Relaxed structures from a DFT study of these cases:
- bulk polar (Pca21) Hf0.5Zr0.5O2; ordered alloy, at -2% biaxial strain in its (001) plane
- bulk rock-salt TiN; stress-free
- a shorted capacitor of polar (Pca21) Hf0.5Zr0.5O2 (001) between Ti-ended TiN(111) electrodes; 8 cation planes thick, ordered alloy, at -2% biaxial strain, rock-salt TiN strained to fit the film, abrupt single-domain model

They can include metastable forms, forms that only their symmetry keeps from distorting, and reference structures, such as a clean host or a free molecule. Many lattices were held, and may come from another functional. Learned potentials proposed many of the starting structures, and made any amorphous part.

A periodic stack of film and electrode (24 Hf, 30 N, 96 O, 40 Ti and 24 Zr atoms), relaxed in r2SCAN+rVV10 with its third lattice vector free:
214
Lattice="5.1404 0 0 0.0045 14.8031 0 0.936 4.1794 30.4175" pbc="T T T"
Zr 2.577 12.576 0.029
O 3.394 1.125 0.687
O 3.366 6.143 0.729
O 0.768 6.738 0.717
O 0.839 11.576 0.743
O 0.807 1.765 0.837
O 3.428 11.021 0.874
O 3.932 3.704 1.097
O 1.355 4.172 1.091
O 1.455 13.971 1.08
O 3.977 8.676 1.215
O 1.393 9.062 1.222
O 4.059 13.608 1.186
Hf 0.178 2.814 2.482
Zr 2.744 5.093 2.457
Hf 0.198 7.721 2.512
Hf 0.205 12.605 2.49
Zr 2.769 14.975 2.479
Zr 2.769 9.975 2.566
O 1.892 1.821 3.238
O 4.486 6.049 3.227
O 1.912 6.76 3.239
O 1.923 11.68 3.249
O 4.465 1.151 3.255
O 4.495 10.997 3.331
O 3.793 3.738 3.732
O 1.219 4.149 3.735
O 1.215 13.999 3.727
O 3.83 8.638 3.812
O 1.226 9.069 3.815
O 3.806 13.601 3.755
Zr 2.429 2.77 5.049
Hf 4.993 5.066 5.041
Hf 4.997 14.927 5.043
Zr 2.418 7.707 5.097
Hf 4.999 9.993 5.114
Zr 2.44 12.646 5.065
O 3.272 1.077 5.771
O 0.69 1.8 5.773
O 3.265 6.012 5.754
O 0.684 6.74 5.81
O 3.274 10.959 5.815
O 0.716 11.664 5.836
O 3.957 3.707 6.313
O 1.364 4.132 6.309
O 1.373 14.003 6.338
O 3.946 8.639 6.384
O 1.365 9.07 6.386
O 3.969 13.57 6.35
Hf 5.324 2.774 7.597
Zr 2.748 5.073 7.607
Hf 5.347 12.658 7.644
Zr 2.777 14.927 7.63
Hf 5.336 7.73 7.652
Zr 2.765 10.012 7.668
O 1.93 1.833 8.276
O 4.493 6.041 8.325
O 1.923 6.774 8.343
O 4.503 10.983 8.396
O 1.921 11.699 8.385
O 4.502 15.898 8.361
O 3.818 3.714 8.865
O 1.228 4.133 8.865
O 3.836 13.568 8.94
O 1.25 14.011 8.936
O 3.832 8.652 8.951
O 1.24 9.084 8.954
Zr 2.436 2.751 10.143
Hf 4.999 5.065 10.142
Zr 2.418 7.729 10.222
Hf 5.001 9.999 10.232
Zr 2.432 12.659 10.242
Hf 4.992 14.902 10.215
O 0.678 1.813 10.828
O 3.26 6.017 10.842
O 0.68 6.74 10.934
O 3.267 15.868 10.906
O 3.284 10.96 10.955
O 0.714 11.662 11
O 3.942 3.719 11.404
O 1.359 4.119 11.396
O 3.95 8.648 11.52
O 1.359 9.075 11.532
O 3.962 13.554 11.538
O 1.369 14.012 11.526
Hf 5.302 2.77 12.654
Zr 2.72 5.075 12.681
Hf 5.324 7.711 12.785
Zr 2.769 10.016 12.805
Hf 5.377 12.657 12.83
Zr 2.806 14.931 12.819
O 1.901 1.84 13.362
O 1.917 6.774 13.438
O 4.564 15.884 13.446
O 4.436 6.04 13.454
O 4.483 11.001 13.644
O 1.948 11.702 13.557
O 3.767 3.697 13.937
O 1.167 4.133 13.938
O 3.831 8.629 14.095
O 1.245 9.101 14.112
O 3.916 13.554 14.126
O 1.31 14.023 14.107
Zr 2.345 2.788 15.234
Hf 4.895 4.966 15.255
Zr 2.335 7.7 15.35
Hf 4.953 9.903 15.406
Zr 2.502 12.723 15.425
Hf 5.017 14.955 15.386
O 3.256 15.883 15.746
O 0.638 6.674 15.866
O 3.339 6.154 16.226
O 1.102 11.347 16.193
O 1.257 4.148 16.437
O 0.882 16.429 16.359
O 3.827 3.602 16.465
O 3.74 11.277 16.46
O 3.663 8.757 16.632
O 1.263 13.852 16.612
O 3.889 13.781 16.749
O 1.08 8.847 16.768
Hf 4.831 7.299 17.583
Hf 5.161 12.47 17.744
Zr 2.497 15.29 17.744
Zr 2.374 10.267 17.753
Hf 5.29 3.017 17.898
Zr 2.716 4.816 17.885
O 4.23 16.156 18.359
O 3.351 6.499 19.031
O 0.671 10.746 18.993
O 0.684 13.827 19.139
O 0.707 7.828 19.232
O 3.333 9.216 19.223
Ti 1.746 12.266 20.234
Ti 4.245 4.807 20.318
Ti 4.123 16.663 20.299
Ti 1.62 3.348 20.372
Ti 1.653 6.328 20.38
Ti 1.566 9.292 20.438
Ti 4.22 10.773 20.367
Ti 4.231 13.716 20.441
Ti 4.134 7.84 20.471
Ti 1.596 15.127 20.483
N 5.043 3.337 21.54
N 2.499 4.835 21.523
N 5.051 6.326 21.515
N 2.483 10.762 21.53
N 5.073 12.242 21.528
N 5.015 15.217 21.527
N 2.471 16.667 21.528
N 2.446 7.806 21.579
N 5.024 9.295 21.592
N 2.479 13.703 21.569
Ti 3.319 3.361 22.701
Ti 0.751 4.843 22.718
Ti 3.336 6.294 22.747
Ti 3.355 15.201 22.739
Ti 0.743 16.676 22.723
Ti 0.772 7.792 22.761
Ti 3.34 9.278 22.77
Ti 0.758 10.772 22.755
Ti 3.274 12.233 22.766
Ti 0.758 13.71 22.762
N 1.618 3.362 23.974
N 4.181 4.841 23.981
N 1.608 6.315 23.995
N 4.186 7.798 24.006
N 1.616 9.287 24.012
N 4.185 10.762 24.011
N 1.617 12.223 24.01
N 4.187 13.702 23.999
N 1.614 15.186 23.992
N 4.189 16.684 23.979
Ti 2.479 4.853 25.243
Ti 5.079 12.232 25.242
Ti 2.487 13.695 25.237
Ti 5.033 15.192 25.249
Ti 2.468 16.67 25.222
Ti 5.034 18.175 25.206
Ti 5.045 6.322 25.273
Ti 2.466 7.793 25.269
Ti 5.032 9.276 25.282
Ti 2.487 10.755 25.292
N 3.335 15.208 26.413
N 5.923 16.671 26.385
N 3.328 18.172 26.419
N 5.875 4.842 26.463
N 3.312 6.324 26.468
N 5.903 7.79 26.489
N 3.355 9.285 26.517
N 5.916 10.738 26.481
N 3.325 12.227 26.479
N 5.883 13.701 26.472
Ti 1.639 15.177 27.539
Ti 4.237 16.706 27.496
Ti 1.596 18.147 27.535
Ti 4.09 4.84 27.641
Ti 1.613 6.301 27.641
Ti 4.204 7.793 27.601
Ti 1.652 9.237 27.584
Ti 4.236 10.797 27.628
Ti 4.102 13.729 27.608
Ti 1.536 12.216 27.674
O 2.509 16.689 28.694
O 5.063 15.232 28.796
O 2.365 4.778 28.905
O 4.955 18.078 28.9
O 4.996 12.419 28.987
O 2.386 13.702 28.979
Zr 3.363 6.901 30.333
Zr 3.351 11.883 30.342
Hf 5.992 4.402 30.362
Hf 5.926 9.314 30.374
Hf 5.95 14.163 30.385
